Relaxed structures from a DFT study of Sb on As's site at the coherent twin boundary on (111) in BAs (F-43m); a rotation twin

They can include metastable forms, forms that only their symmetry keeps from distorting, and reference structures, such as a clean host or a free molecule. Many lattices were held, and may come from another functional. Learned potentials proposed many of the starting structures, and made any amorphous part.

A periodic cell with the fault and a point defect at one site (143 As, 144 B and 1 Sb atoms), relaxed in r2SCAN:
288
Lattice="10.1538 -5.8623 0 0 11.7246 0 0 0 33.2042" pbc="T T T"
As 5.074 -2.93 2.046
As 8.46 -2.931 2.047
As -0.001 0 2.049
As 3.385 0.001 2.048
As 1.693 2.932 2.047
As 5.079 2.933 2.046
As 8.461 2.93 2.047
As -0.001 5.859 2.046
As 6.768 5.863 2.048
As 1.692 8.792 2.047
As 6.769 0 2.05
As 3.384 5.862 2.05
B 6.765 -3.906 2.733
B 1.693 -0.978 2.737
B 5.076 -0.977 2.74
B 8.461 -0.978 2.74
B 0 1.956 2.737
B 3.388 1.957 2.733
B 6.769 1.955 2.74
B 1.692 4.885 2.74
B 5.077 4.886 2.74
B 8.46 4.885 2.737
B 0 7.812 2.733
B 3.384 7.817 2.74
As 6.761 -3.904 4.801
As 1.693 -0.978 4.807
As 5.075 -0.976 4.813
As 8.46 -0.978 4.813
As -0.001 1.956 4.807
As 3.391 1.958 4.801
As 6.77 1.955 4.813
As 1.692 4.884 4.814
As 5.077 4.886 4.813
As 8.459 4.884 4.807
As -0.001 7.809 4.801
As 3.383 7.817 4.813
B 8.45 -4.879 5.483
B 3.383 -1.953 5.506
B 6.767 -1.953 5.503
B 1.703 0.984 5.483
B 5.077 0.979 5.503
B 8.461 0.976 5.502
B -0.001 3.908 5.505
B 3.386 3.909 5.503
B 6.769 3.909 5.506
B 1.691 6.838 5.503
B 5.075 6.841 5.503
B -0.001 9.758 5.483
As 8.449 -4.879 7.545
As 1.703 0.984 7.545
As -0.001 9.758 7.545
As 3.383 -1.953 7.58
As 6.767 -1.954 7.575
As 5.077 0.979 7.575
As 8.462 0.976 7.575
As -0.001 3.907 7.579
As 3.386 3.908 7.575
As 6.769 3.909 7.58
As 1.691 6.838 7.575
As 5.075 6.841 7.575
B -0.001 0 8.138
B 5.075 -2.93 8.27
B 8.458 -2.932 8.269
B 3.384 0.003 8.269
B 6.769 0 8.27
B 1.695 2.93 8.269
B 5.078 2.932 8.27
B 8.463 2.93 8.269
B 0 5.861 8.27
B 3.384 5.863 8.27
B 6.768 5.866 8.269
B 1.689 8.792 8.269
As 5.072 -2.928 10.366
As 8.438 -2.908 10.369
Sb 0 0 10.359
As 3.416 0.009 10.369
As 6.769 0 10.366
As 5.082 2.934 10.366
As 8.453 2.9 10.369
As 1.715 2.954 10.369
As -0.001 5.857 10.366
As 3.384 5.863 10.366
As 6.737 5.871 10.369
As 1.7 8.762 10.369
B 8.356 -4.824 11.103
B 3.381 -1.952 11.063
B 6.754 -1.939 11.063
B 1.797 1.038 11.103
B 5.097 0.982 11.063
B 8.455 0.957 11.064
B 0 3.904 11.063
B 3.399 3.924 11.063
B 6.772 3.91 11.063
B 1.697 6.819 11.063
B 5.056 6.844 11.063
B 0 9.649 11.103
As 3.384 -1.954 13.133
As 6.765 -1.952 13.136
As 5.08 0.979 13.136
As 8.461 0.973 13.136
As 0 3.909 13.133
As 3.388 3.91 13.136
As 6.768 3.908 13.133
As 1.692 6.835 13.136
As 5.073 6.841 13.136
As 8.44 -4.873 13.154
As 1.713 0.989 13.154
As -0.001 9.747 13.154
B 6.756 -3.901 13.843
B 1.694 -0.978 13.822
B 5.075 -0.975 13.826
B 8.46 -0.979 13.826
B -0.001 1.956 13.822
B 3.397 1.961 13.843
B 6.771 1.954 13.826
B 1.693 4.883 13.826
B 5.077 4.887 13.826
B 8.459 4.884 13.822
B -0.001 7.802 13.843
B 3.382 7.816 13.826
As 6.762 -3.904 15.907
As 1.693 -0.977 15.896
As 5.076 -0.976 15.898
As 8.461 -0.978 15.898
As 0 1.955 15.896
As 3.391 1.958 15.907
As 6.77 1.955 15.898
As 1.692 4.884 15.898
As 5.078 4.886 15.898
As 8.461 4.885 15.896
As 0 7.808 15.908
As 3.383 7.817 15.898
B 5.072 -2.929 16.594
B 8.46 -2.931 16.589
B 0 0 16.585
B 3.385 0.001 16.589
B 6.769 0 16.588
B 1.693 2.931 16.589
B 5.081 2.934 16.594
B 8.462 2.93 16.589
B -0.001 5.857 16.594
B 3.384 5.862 16.588
B 6.768 5.863 16.589
B 1.691 8.792 16.589
As 5.075 -2.93 18.663
As 8.462 -2.931 18.661
As 0 0 18.658
As 3.384 0 18.661
As 6.769 0 18.66
As 1.692 2.931 18.661
As 5.079 2.933 18.663
As 8.461 2.932 18.661
As 0 5.86 18.664
As 3.385 5.862 18.66
As 6.77 5.862 18.661
As 1.692 8.794 18.661
B 1.692 0.977 19.35
B 0 9.771 19.35
B 8.462 -4.885 19.35
B 3.383 -1.954 19.353
B 6.768 -1.954 19.351
B 5.077 0.977 19.351
B 8.461 0.977 19.351
B 0 3.907 19.353
B 3.385 3.908 19.35
B 6.77 3.909 19.353
B 1.692 6.839 19.351
B 5.076 6.839 19.351
As 8.462 -4.885 21.422
As 3.384 -1.954 21.423
As 6.769 -1.954 21.422
As 1.692 0.977 21.422
As 5.077 0.977 21.422
As 8.461 0.977 21.422
As 0 3.907 21.423
As 3.385 3.908 21.422
As 6.77 3.909 21.423
As 1.692 6.839 21.422
As 5.077 6.839 21.422
As 0 9.771 21.422
B 6.769 -3.908 22.112
B 1.691 -0.977 22.113
B 5.076 -0.977 22.112
B 8.461 -0.977 22.112
B 0 1.954 22.113
B 3.384 1.954 22.112
B 6.769 1.954 22.112
B 1.692 4.885 22.112
B 5.077 4.885 22.112
B 8.462 4.885 22.113
B 0 7.817 22.112
B 3.384 7.816 22.112
As 6.769 -3.908 24.182
As 1.692 -0.977 24.182
As 5.077 -0.977 24.182
As 8.461 -0.977 24.182
As 0 1.954 24.182
As 3.384 1.954 24.182
As 6.769 1.954 24.182
As 1.692 4.885 24.182
As 5.077 4.885 24.182
As 8.462 4.885 24.183
As 0 7.817 24.182
As 3.385 7.816 24.182
B 5.077 -2.931 24.873
B 8.461 -2.931 24.873
B 0 0 24.874
B 3.384 0 24.873
B 6.769 0 24.873
B 1.692 2.931 24.873
B 5.076 2.931 24.873
B 8.461 2.931 24.873
B 0 5.862 24.873
B 3.384 5.862 24.873
B 6.769 5.862 24.873
B 1.692 8.793 24.873
As 5.077 -2.931 26.966
As 8.461 -2.931 26.966
As 0 0 26.966
As 3.384 0 26.966
As 6.769 0 26.966
As 1.692 2.931 26.966
As 5.077 2.931 26.966
As 8.461 2.931 26.966
As 0 5.862 26.966
As 3.384 5.862 26.966
As 6.769 5.862 26.966
As 1.692 8.793 26.966
B 6.769 -3.908 27.661
B 1.692 -0.977 27.661
B 5.077 -0.977 27.661
B 8.461 -0.977 27.661
B 0 1.954 27.661
B 3.385 1.954 27.661
B 6.769 1.954 27.661
B 1.692 4.885 27.661
B 5.077 4.885 27.661
B 8.461 4.885 27.661
B 0 7.816 27.661
B 3.384 7.816 27.661
As 6.769 -3.908 29.729
As 1.692 -0.977 29.729
As 5.077 -0.977 29.729
As 8.461 -0.977 29.729
As 0 1.954 29.729
As 3.385 1.954 29.729
As 6.769 1.954 29.729
As 1.692 4.885 29.729
As 5.077 4.885 29.729
As 8.462 4.885 29.729
As 0 7.816 29.729
As 3.384 7.816 29.729
B 8.461 -4.885 30.419
B 3.384 -1.954 30.418
B 6.769 -1.954 30.419
B 1.692 0.977 30.419
B 5.077 0.977 30.419
B 8.461 0.977 30.419
B 0 3.908 30.418
B 3.385 3.909 30.419
B 6.77 3.909 30.418
B 1.692 6.839 30.419
B 5.077 6.84 30.419
B 0 9.771 30.419
As 8.461 -4.885 32.491
As 3.384 -1.954 32.489
As 6.768 -1.954 32.49
As 1.692 0.977 32.491
As 5.077 0.977 32.491
As 8.461 0.976 32.49
As 0 3.907 32.489
As 3.385 3.908 32.49
As 6.77 3.909 32.489
As 1.692 6.839 32.49
As 5.076 6.84 32.491
As 0 9.77 32.491
B 5.075 -2.93 33.179
B 8.461 -2.931 33.18
B 0 0 33.181
B 3.385 0 33.18
B 6.769 0 33.182
B 1.692 2.932 33.18
B 5.078 2.932 33.179
B 8.461 2.931 33.18
B 0 5.86 33.179
B 3.384 5.862 33.182
B 6.769 5.862 33.18
B 1.692 8.793 33.18

A periodic cell with the fault and a point defect at one site (143 As, 144 B and 1 Sb atoms), relaxed in r2SCAN:
288
Lattice="10.1538 -5.8623 0 0 11.7246 0 0 0 33.2042" pbc="T T T"
As 5.076 -2.931 2.049
As 8.454 -2.927 2.037
As 3.386 -0.001 2.045
As 6.769 0.001 2.049
As 1.692 2.934 2.045
As 5.084 2.936 2.037
As 8.462 2.932 2.049
As 0 5.862 2.049
As 3.385 5.862 2.049
As 6.769 5.864 2.049
As 10.152 5.862 2.045
As 1.692 8.786 2.037
B 6.769 -3.907 2.739
B 10.142 -3.901 2.72
B 5.078 -0.977 2.74
B 8.461 -0.976 2.739
B 3.397 1.962 2.72
B 6.77 1.955 2.739
B 1.693 4.887 2.741
B 5.078 4.886 2.739
B 8.461 4.885 2.74
B 0 7.816 2.739
B 3.384 7.816 2.739
B 1.692 10.734 2.72
As 6.769 -3.908 4.813
As 10.142 -3.901 4.783
As 5.079 -0.978 4.815
As 8.462 -0.977 4.813
As 3.396 1.961 4.783
As 6.769 1.954 4.813
As 1.692 4.888 4.815
As 5.077 4.885 4.813
As 8.459 4.885 4.814
As 0 7.817 4.813
As 3.384 7.817 4.813
As 1.692 10.734 4.783
B 1.692 0.978 5.373
B 3.387 -1.953 5.506
B 6.771 -1.955 5.508
B 5.077 0.975 5.506
B 8.461 0.977 5.505
B 0.002 3.91 5.505
B 3.383 3.91 5.506
B 6.767 3.907 5.508
B 10.151 3.91 5.505
B 1.692 6.843 5.507
B 5.077 6.84 5.505
B 8.461 6.837 5.505
As 6.774 -1.957 7.581
As 10.144 -1.924 7.584
Sb 1.692 0.978 7.576
As 5.108 0.971 7.584
As 8.461 0.977 7.578
As 3.394 3.939 7.584
As 6.764 3.906 7.581
As 10.132 3.886 7.584
As 1.692 6.845 7.581
As 5.077 6.84 7.578
As 8.43 6.833 7.584
As 3.406 9.748 7.584
B 8.465 -2.932 8.276
B 3.491 -0.06 8.316
B 6.79 -0.003 8.272
B 10.146 0.02 8.271
B 5.074 2.93 8.276
B 8.448 2.915 8.272
B 1.692 3.054 8.316
B 10.048 5.802 8.316
B 3.392 5.883 8.272
B 6.748 5.859 8.272
B 1.692 8.798 8.276
B 5.09 8.778 8.272
As 8.464 -2.932 10.371
As 3.404 -0.011 10.39
As 6.774 -0.001 10.368
As 10.152 0.005 10.368
As 5.075 2.93 10.371
As 8.458 2.928 10.368
As 1.692 2.954 10.389
As 3.386 5.867 10.368
As 6.764 5.861 10.368
As 10.134 5.851 10.389
As 1.692 8.796 10.371
As 5.08 8.79 10.368
B 6.771 -1.955 11.065
B 10.149 -1.946 11.075
B 1.692 0.977 11.053
B 5.086 0.978 11.075
B 8.461 0.977 11.068
B 3.389 3.916 11.075
B 6.767 3.907 11.065
B 10.149 3.901 11.075
B 1.692 6.841 11.064
B 5.077 6.839 11.067
B 8.452 6.84 11.075
B 3.388 9.763 11.075
As 6.769 -1.955 13.135
As 10.15 -1.951 13.14
As 1.692 0.977 13.128
As 5.081 0.978 13.14
As 8.461 0.976 13.136
As 3.388 3.911 13.14
As 6.769 3.908 13.135
As 10.153 3.903 13.14
As 1.692 6.839 13.134
As 5.077 6.839 13.136
As 8.457 6.841 13.14
As 3.385 9.765 13.139
B 6.766 -3.907 13.828
B 1.692 -0.978 13.822
B 5.077 -0.978 13.826
B 8.459 -0.976 13.828
B -0.001 1.954 13.823
B 3.385 1.954 13.823
B 6.772 1.955 13.829
B 1.692 4.886 13.826
B 5.079 4.886 13.828
B 8.461 4.885 13.826
B 0 7.813 13.828
B 3.384 7.813 13.828
As 6.768 -3.908 15.898
As 1.692 -0.977 15.895
As 5.077 -0.978 15.897
As 8.46 -0.977 15.898
As 0 1.954 15.895
As 3.384 1.954 15.895
As 6.77 1.954 15.899
As 1.692 4.885 15.897
As 5.078 4.886 15.899
As 8.461 4.885 15.897
As 0 7.815 15.899
As 3.384 7.815 15.898
B 5.076 -2.931 16.588
B 8.461 -2.932 16.586
B 0 0 16.586
B 3.384 0 16.586
B 6.768 0 16.589
B 1.692 2.931 16.586
B 5.077 2.931 16.586
B 8.462 2.931 16.588
B -0.001 5.861 16.588
B 3.385 5.861 16.588
B 6.77 5.862 16.588
B 1.692 8.793 16.586
As 5.076 -2.932 18.659
As 8.462 -2.932 18.658
As 0 0 18.658
As 3.384 0 18.658
As 6.769 0 18.659
As 1.692 2.931 18.658
As 5.077 2.931 18.658
As 8.462 2.931 18.659
As 0 5.862 18.659
As 3.384 5.862 18.659
As 6.769 5.862 18.659
As 1.692 8.793 18.658
B 8.462 -4.886 19.349
B 3.384 -1.954 19.349
B 6.769 -1.955 19.349
B 1.692 0.977 19.348
B 5.076 0.977 19.349
B 8.461 0.977 19.349
B 0 3.907 19.349
B 3.384 3.907 19.349
B 6.769 3.908 19.349
B 1.692 6.839 19.349
B 5.077 6.839 19.349
B 0 9.77 19.348
As 8.462 -4.885 21.42
As 3.384 -1.954 21.42
As 6.769 -1.954 21.42
As 1.692 0.977 21.419
As 5.077 0.977 21.42
As 8.461 0.977 21.42
As 0 3.908 21.42
As 3.384 3.908 21.42
As 6.769 3.908 21.42
As 1.692 6.839 21.42
As 5.077 6.839 21.42
As 0 9.771 21.42
B 6.769 -3.909 22.11
B 1.692 -0.977 22.11
B 5.077 -0.977 22.11
B 8.461 -0.977 22.11
B 0 1.954 22.11
B 3.384 1.954 22.11
B 6.769 1.954 22.11
B 1.692 4.885 22.11
B 5.076 4.885 22.11
B 8.461 4.885 22.11
B 0 7.816 22.11
B 3.384 7.816 22.11
As 6.769 -3.908 24.18
As 1.692 -0.977 24.18
As 5.077 -0.977 24.18
As 8.462 -0.977 24.18
As 0 1.954 24.18
As 3.385 1.954 24.18
As 6.769 1.954 24.18
As 1.692 4.886 24.18
As 5.077 4.885 24.18
As 8.462 4.886 24.18
As 0 7.817 24.18
As 3.385 7.817 24.18
B 5.077 -2.931 24.871
B 8.461 -2.931 24.871
B 0 0 24.871
B 3.384 0 24.871
B 6.769 0 24.871
B 1.692 2.931 24.871
B 5.077 2.931 24.872
B 8.461 2.931 24.871
B 0 5.862 24.871
B 3.384 5.862 24.871
B 6.769 5.862 24.871
B 1.692 8.794 24.872
As 5.077 -2.931 26.964
As 8.461 -2.931 26.964
As 0 0 26.964
As 3.384 0 26.964
As 6.769 0 26.964
As 1.692 2.931 26.964
As 5.077 2.931 26.964
As 8.461 2.931 26.964
As 0 5.862 26.964
As 3.385 5.862 26.964
As 6.769 5.863 26.964
As 1.692 8.794 26.964
B 6.769 -3.908 27.659
B 1.692 -0.977 27.659
B 5.077 -0.977 27.658
B 8.461 -0.977 27.659
B 0 1.954 27.659
B 3.385 1.954 27.659
B 6.769 1.954 27.66
B 1.692 4.885 27.658
B 5.077 4.886 27.659
B 8.462 4.886 27.658
B 0 7.816 27.659
B 3.385 7.816 27.659
As 6.769 -3.908 29.727
As 1.692 -0.977 29.727
As 5.076 -0.976 29.726
As 8.461 -0.977 29.727
As 0 1.954 29.728
As 3.385 1.954 29.728
As 6.77 1.954 29.728
As 1.692 4.885 29.726
As 5.077 4.886 29.727
As 8.462 4.886 29.726
As 0 7.816 29.727
As 3.385 7.816 29.727
B 8.461 -4.885 30.417
B 3.385 -1.954 30.417
B 6.768 -1.953 30.416
B 1.692 0.977 30.418
B 5.077 0.977 30.417
B 8.462 0.977 30.418
B 0 3.909 30.416
B 3.385 3.909 30.417
B 6.771 3.909 30.416
B 1.692 6.838 30.416
B 5.077 6.84 30.418
B 0 9.771 30.417
As 8.461 -4.884 32.488
As 3.385 -1.955 32.488
As 6.767 -1.952 32.486
As 1.692 0.978 32.49
As 5.078 0.978 32.488
As 8.462 0.978 32.49
As -0.001 3.909 32.488
As 3.385 3.909 32.488
As 6.772 3.91 32.486
As 1.692 6.837 32.486
As 5.077 6.84 32.49
As 0 9.77 32.488
B 10.153 -5.862 33.178
B 5.077 -2.931 33.18
B 8.458 -2.928 33.173
B 3.386 0 33.178
B 6.769 0.001 33.18
B 1.692 2.933 33.178
B 5.081 2.934 33.173
B 8.462 2.932 33.18
B 0 5.862 33.18
B 3.385 5.862 33.18
B 6.77 5.863 33.18
B 1.692 8.789 33.173

A periodic cell with the fault and a point defect at one site (143 As, 144 B and 1 Sb atoms), relaxed in r2SCAN:
288
Lattice="10.1538 -5.8623 0 0 11.7246 0 0 0 33.2042" pbc="T T T"
As 5.076 -2.931 2.049
As 8.461 -2.931 2.049
As 0 0 2.049
As 3.384 0 2.049
As 6.769 0 2.049
As 1.692 2.931 2.049
As 5.077 2.931 2.049
As 8.462 2.931 2.049
As 0 5.862 2.049
As 3.385 5.862 2.048
As 6.769 5.863 2.049
As 1.692 8.793 2.049
B 6.768 -3.908 2.739
B 1.692 -0.977 2.739
B 5.077 -0.977 2.739
B 8.46 -0.976 2.738
B 0 1.954 2.739
B 3.385 1.954 2.739
B 6.77 1.955 2.738
B 1.692 4.885 2.739
B 5.078 4.886 2.738
B 8.461 4.885 2.739
B 0 7.815 2.738
B 3.385 7.815 2.739
As 6.767 -3.908 4.81
As 10.153 -3.908 4.81
As 5.076 -0.978 4.811
As 8.459 -0.977 4.809
As 3.384 1.954 4.81
As 6.77 1.955 4.809
As 1.692 4.885 4.81
As 5.078 4.886 4.809
As 8.46 4.885 4.81
As -0.001 7.814 4.809
As 3.384 7.814 4.81
As 1.692 10.747 4.811
B 8.458 -4.884 5.497
B 6.768 -1.954 5.502
B 10.151 -1.953 5.497
B 1.692 0.977 5.501
B 5.079 0.978 5.498
B 8.461 0.977 5.502
B 3.387 3.909 5.498
B 6.769 3.908 5.502
B 1.692 6.838 5.502
B 5.076 6.839 5.502
B -0.001 9.767 5.497
B 3.384 9.767 5.498
As 6.768 -1.955 7.573
As 10.15 -1.952 7.566
As 1.691 0.976 7.57
As 5.08 0.977 7.566
As 8.461 0.976 7.574
As 3.386 3.911 7.566
As 6.768 3.908 7.573
As 10.151 3.903 7.566
As 1.691 6.839 7.573
As 5.076 6.839 7.574
As 8.456 6.84 7.566
As 3.385 9.766 7.566
B 3.394 -0.006 8.246
B 1.691 2.942 8.246
B 10.142 5.855 8.246
B 8.461 -2.932 8.264
B 6.769 0 8.265
B 10.152 0 8.265
B 5.076 2.93 8.264
B 8.46 2.93 8.265
B 3.384 5.863 8.265
B 6.767 5.862 8.266
B 1.691 8.793 8.264
B 5.076 8.792 8.265
As 3.394 -0.007 10.332
As 1.691 2.943 10.332
As 10.141 5.855 10.332
As 8.458 -2.931 10.36
As 6.768 0 10.361
As 10.152 -0.001 10.361
As 5.078 2.931 10.36
As 8.461 2.93 10.361
As 3.384 5.861 10.361
As 6.768 5.863 10.361
As 1.691 8.791 10.36
As 5.075 8.792 10.361
B 1.691 0.976 10.932
B 8.46 -4.883 11.058
B 6.766 -1.954 11.058
B 10.15 -1.956 11.058
B 5.076 0.979 11.058
B 8.46 0.976 11.06
B 3.386 3.906 11.058
B 6.77 3.909 11.058
B 1.691 6.836 11.058
B 5.075 6.838 11.06
B 0.001 9.768 11.058
B 3.381 9.768 11.058
As 6.764 -1.953 13.13
As 10.131 -1.932 13.134
Sb 1.691 0.976 13.132
As 5.107 0.983 13.134
As 8.46 0.976 13.131
As 3.405 3.93 13.134
As 6.772 3.91 13.13
As 10.143 3.877 13.134
As 1.691 6.834 13.13
As 5.075 6.838 13.131
As 8.429 6.846 13.134
As 3.393 9.739 13.134
B 5.073 -0.977 13.823
B 8.446 -0.964 13.822
B 10.146 1.934 13.822
B 6.788 1.958 13.822
B 1.691 4.882 13.823
B 5.089 4.899 13.822
B 8.462 4.886 13.823
B 3.389 7.796 13.822
B 6.748 7.82 13.822
B 10.047 -3.848 13.865
B 3.489 2.014 13.865
B 1.691 10.625 13.865
As 10.131 -3.896 15.918
As 5.076 -0.979 15.896
As 8.456 -0.976 15.898
As 10.152 1.949 15.898
As 3.405 1.966 15.918
As 6.771 1.955 15.898
As 1.691 4.885 15.896
As 5.079 4.886 15.898
As 8.46 4.884 15.896
As 3.383 7.811 15.898
As 6.764 7.818 15.898
As 1.691 10.722 15.918
B 8.448 -2.925 16.607
B 3.385 -0.002 16.586
B 6.767 0.001 16.589
B 10.151 -0.003 16.589
B 1.691 2.933 16.586
B 5.088 2.937 16.607
B 8.462 2.93 16.589
B 3.384 5.859 16.589
B 6.769 5.863 16.589
B 10.151 5.861 16.586
B 1.691 8.778 16.607
B 5.073 8.792 16.589
As 8.453 -2.927 18.672
As -0.001 -0.001 18.66
As 3.384 -0.001 18.66
As 6.767 0.001 18.662
As 10.153 -0.002 18.662
As 1.691 2.931 18.66
As 5.083 2.935 18.672
As 8.462 2.931 18.662
As 3.384 5.86 18.662
As 6.77 5.863 18.662
As 1.691 8.785 18.672
As 5.075 8.793 18.662
B 1.692 0.976 19.35
B 8.46 -4.885 19.353
B 6.764 -1.952 19.358
B 10.152 -1.955 19.353
B 5.076 0.977 19.353
B 8.46 0.977 19.351
B 3.385 3.908 19.353
B 6.773 3.91 19.358
B 1.691 6.833 19.358
B 5.076 6.839 19.351
B 0 9.769 19.353
B 3.383 9.769 19.353
As 8.461 -4.885 21.424
As 3.385 -1.954 21.425
As 6.767 -1.953 21.427
As 1.692 0.977 21.423
As 5.077 0.977 21.425
As 8.462 0.977 21.423
As 0 3.908 21.425
As 3.384 3.908 21.425
As 6.772 3.91 21.427
As 1.692 6.836 21.427
As 5.077 6.839 21.423
As 0 9.771 21.425
B 6.769 -3.908 22.114
B 1.692 -0.977 22.114
B 5.075 -0.976 22.117
B 8.461 -0.977 22.114
B 0 1.954 22.114
B 3.384 1.954 22.114
B 6.769 1.954 22.114
B 1.692 4.884 22.117
B 5.077 4.885 22.114
B 8.462 4.886 22.117
B 0 7.816 22.114
B 3.384 7.816 22.114
As 6.77 -3.908 24.184
As 1.693 -0.976 24.184
As 5.077 -0.976 24.186
As 8.462 -0.976 24.184
As 0.001 1.954 24.184
As 3.385 1.954 24.184
As 6.77 1.955 24.184
As 1.693 4.885 24.185
As 5.078 4.886 24.184
As 8.463 4.886 24.186
As 0.001 7.817 24.184
As 3.385 7.817 24.184
B 5.077 -2.931 24.876
B 8.462 -2.931 24.875
B 0.001 0.001 24.876
B 3.385 0.001 24.876
B 6.77 0 24.876
B 1.693 2.931 24.876
B 5.077 2.932 24.875
B 8.462 2.931 24.876
B 0 5.863 24.876
B 3.385 5.863 24.876
B 6.77 5.863 24.876
B 1.693 8.794 24.875
As 5.078 -2.931 26.968
As 8.463 -2.93 26.968
As 0.001 0.001 26.969
As 3.386 0.001 26.968
As 6.77 0.001 26.968
As 1.693 2.932 26.968
As 5.078 2.932 26.968
As 8.463 2.932 26.968
As 0.001 5.863 26.968
As 3.386 5.863 26.968
As 6.77 5.863 26.968
As 1.693 8.794 26.968
B 6.771 -3.907 27.663
B 1.694 -0.976 27.664
B 5.078 -0.976 27.663
B 8.463 -0.976 27.663
B 0.001 1.955 27.663
B 3.386 1.955 27.663
B 6.77 1.955 27.663
B 1.694 4.886 27.663
B 5.078 4.886 27.663
B 8.463 4.886 27.663
B 0.001 7.817 27.663
B 3.386 7.817 27.663
As 6.77 -3.908 29.731
As 1.693 -0.976 29.731
As 5.078 -0.976 29.731
As 8.462 -0.976 29.731
As 0.001 1.955 29.731
As 3.386 1.955 29.731
As 6.77 1.955 29.731
As 1.693 4.886 29.731
As 5.078 4.886 29.731
As 8.463 4.886 29.731
As 0.001 7.817 29.731
As 3.385 7.817 29.731
B 8.463 -4.884 30.421
B 3.386 -1.953 30.421
B 6.77 -1.953 30.421
B 1.694 0.978 30.421
B 5.078 0.978 30.421
B 8.463 0.978 30.421
B 0.001 3.909 30.421
B 3.386 3.909 30.421
B 6.77 3.909 30.421
B 1.693 6.84 30.421
B 5.078 6.84 30.42
B 0.001 9.771 30.421
As 8.462 -4.885 32.492
As 3.385 -1.954 32.492
As 6.77 -1.954 32.492
As 1.693 0.977 32.492
As 5.077 0.977 32.492
As 8.462 0.977 32.492
As 0 3.908 32.492
As 3.385 3.908 32.492
As 6.77 3.909 32.492
As 1.693 6.84 32.492
As 5.077 6.84 32.492
As 0.001 9.771 32.492
B 5.077 -2.931 33.182
B 8.462 -2.931 33.182
B 0.001 0 33.182
B 3.385 0 33.182
B 6.77 0 33.182
B 1.693 2.932 33.182
B 5.078 2.932 33.182
B 8.462 2.932 33.182
B 0 5.863 33.182
B 3.385 5.862 33.181
B 6.77 5.863 33.182
B 1.693 8.794 33.182
